Relaxed structures: FrKBr2

In FrKBr2, a fraction x of the Fr atoms was replaced by Cs. Every composition used one cell of 12 atoms with 3 of these sites, and the atoms and the lattice relaxed.

FrKBr2 (R-3m), relaxed in PBEsol:
{"group": "R-3m", "cell": {"a": 4.878, "c": 24.33}, "sites": [["Br", "6c", 0, 0, 0.2398], ["Fr", "3a", 0, 0, 0], ["K", "3b", 0, 0, 0.5]]}

FrKBr2 (R-3m), relaxed in r2SCAN+rVV10:
{"group": "R-3m", "cell": {"a": 4.845, "c": 24.668}, "sites": [["Br", "6c", 0, 0, 0.2386], ["Fr", "3a", 0, 0, 0], ["K", "3b", 0, 0, 0.5]]}

Fr2CsK3Br6 (C2/m), relaxed in PBEsol:
{"group": "C2/m", "cell": {"a": 8.425, "b": 14.592, "c": 8.55, "beta": 109.18}, "sites": [["Br", "4i", 0.2367, 0, 0.7214], ["Br", "8j", 0.2422, 0.3352, 0.7211], ["Cs", "2a", 0, 0, 0], ["Fr", "4g", 0, 0.3334, 0], ["K", "2d", 0, 0.5, 0.5], ["K", "4h", 0, 0.1673, 0.5]]}

Fr2CsK3Br6 (C2/m), relaxed in r2SCAN+rVV10:
{"group": "C2/m", "cell": {"a": 8.382, "b": 14.516, "c": 8.633, "beta": 108.88}, "sites": [["Br", "4i", 0.2354, 0, 0.718], ["Br", "8j", 0.2412, 0.3353, 0.7177], ["Cs", "2a", 0, 0, 0], ["Fr", "4g", 0, 0.3334, 0], ["K", "2d", 0, 0.5, 0.5], ["K", "4h", 0, 0.1675, 0.5]]}

FrCs2K3Br6 (C2/m), relaxed in PBEsol:
{"group": "C2/m", "cell": {"a": 8.401, "b": 14.551, "c": 8.513, "beta": 109.21}, "sites": [["Br", "4i", 0.2448, 0.5, 0.7229], ["Br", "8j", 0.2391, 0.1686, 0.7231], ["Cs", "4g", 0, 0.1668, 0], ["Fr", "2b", 0, 0.5, 0], ["K", "2c", 0, 0, 0.5], ["K", "4h", 0, 0.334, 0.5]]}

FrCs2K3Br6 (C2/m), relaxed in r2SCAN+rVV10:
{"group": "C2/m", "cell": {"a": 8.368, "b": 14.491, "c": 8.583, "beta": 108.96}, "sites": [["Br", "4i", 0.2438, 0.5, 0.7196], ["Br", "8j", 0.238, 0.1686, 0.7199], ["Cs", "4g", 0, 0.1668, 0], ["Fr", "2b", 0, 0.5, 0], ["K", "2c", 0, 0, 0.5], ["K", "4h", 0, 0.3342, 0.5]]}

CsKBr2 (R-3m), relaxed in r2SCAN:
{"group": "R-3m", "cell": {"a": 4.893, "c": 24.374}, "sites": [["Br", "6c", 0, 0, 0.2409], ["Cs", "3a", 0, 0, 0], ["K", "3b", 0, 0, 0.5]]}

CsKBr2 (R-3m), relaxed in r2SCAN+rVV10:
{"group": "R-3m", "cell": {"a": 4.822, "c": 24.183}, "sites": [["Br", "6c", 0, 0, 0.2405], ["Cs", "3a", 0, 0, 0], ["K", "3b", 0, 0, 0.5]]}
